Relaxed point defects in Hf4CN (I41md)

Each is one defect in a periodic cell, named by the atoms that it adds and removes. Nearby atoms may have rearranged, and its site needn't be the most stable one. Unless it was free, the lattice is the bulk crystal's, which may come from another functional.

One interstitial O atom (C12Hf48N12O), relaxed in PBEsol with the lattice free:
73
Lattice="7.6035 -7.6323 -0.0035 7.4629 7.4916 -0.0013 -3.7346 -3.7443 9.809" pbc="T T T"
N 11.331 -0.097 0
Hf 7.331 5.956 0.003
N 7.628 -7.579 1.627
Hf 6.053 -3.89 1.621
C 3.808 -3.807 1.578
Hf 9.117 -3.758 1.623
Hf 9.769 -0.167 1.579
Hf 2.224 -0.125 1.579
N 7.544 -0.071 1.626
Hf 5.314 0.012 1.58
Hf 12.844 0.09 1.587
Hf 5.984 3.532 1.617
C 3.722 3.685 1.577
Hf 9.032 3.774 1.622
O 5.628 5.639 1.592
Hf 7.689 -6.064 3.221
Hf 11.476 -2.345 3.224
Hf 7.489 -1.611 3.216
Hf -0.147 -1.542 3.197
C 11.324 -0.093 3.209
C 3.765 -0.044 3.209
Hf 7.612 1.464 3.219
Hf 3.736 -5.328 3.267
N 7.581 -3.836 3.261
Hf 3.865 -2.281 3.261
Hf 3.667 2.201 3.264
N 7.486 3.71 3.251
Hf 6.037 -3.894 4.846
Hf 1.569 -3.707 4.84
C 7.545 -0.072 4.849
C 0.007 0.006 4.837
Hf 5.37 -7.503 4.916
N 3.798 -3.808 4.901
Hf 9.125 -3.786 4.852
Hf 9.788 -0.167 4.886
Hf 2.243 -0.092 4.895
Hf 5.297 0.015 4.892
Hf 5.961 3.629 4.868
N 3.744 3.753 4.892
N 3.84 -7.59 6.534
Hf 7.67 -6.097 6.532
Hf 3.756 -5.354 6.48
C 0.047 -3.777 6.485
C 7.569 -3.847 6.476
Hf 3.859 -2.269 6.486
Hf 11.399 -2.335 6.478
Hf 7.488 -1.596 6.531
Hf -0.048 -1.529 6.516
N 3.778 -0.033 6.529
Hf 7.589 1.464 6.522
Hf 3.683 2.202 6.493
Hf 2.306 -7.641 8.118
Hf 5.392 -7.533 8.116
C 3.814 -3.816 8.112
Hf 9.101 -3.755 8.133
Hf 2.231 -0.111 8.098
Hf 5.305 0.033 8.124
C 3.736 3.751 8.124
Hf 6.058 -3.915 8.169
Hf -1.49 -3.837 8.16
Hf 1.565 -3.735 8.165
N 7.533 -0.063 8.162
N 0.013 0.007 8.179
Hf 0.131 -6.016 9.749
Hf 7.468 -1.598 9.745
Hf 3.95 -9.824 9.786
C 3.852 -7.581 9.753
Hf 7.759 -6.081 9.79
Hf 3.757 -5.344 9.795
N 0.035 -3.791 9.804
Hf 3.876 -2.295 9.79
Hf -0.065 -1.558 9.75
C 3.758 -0.036 9.756
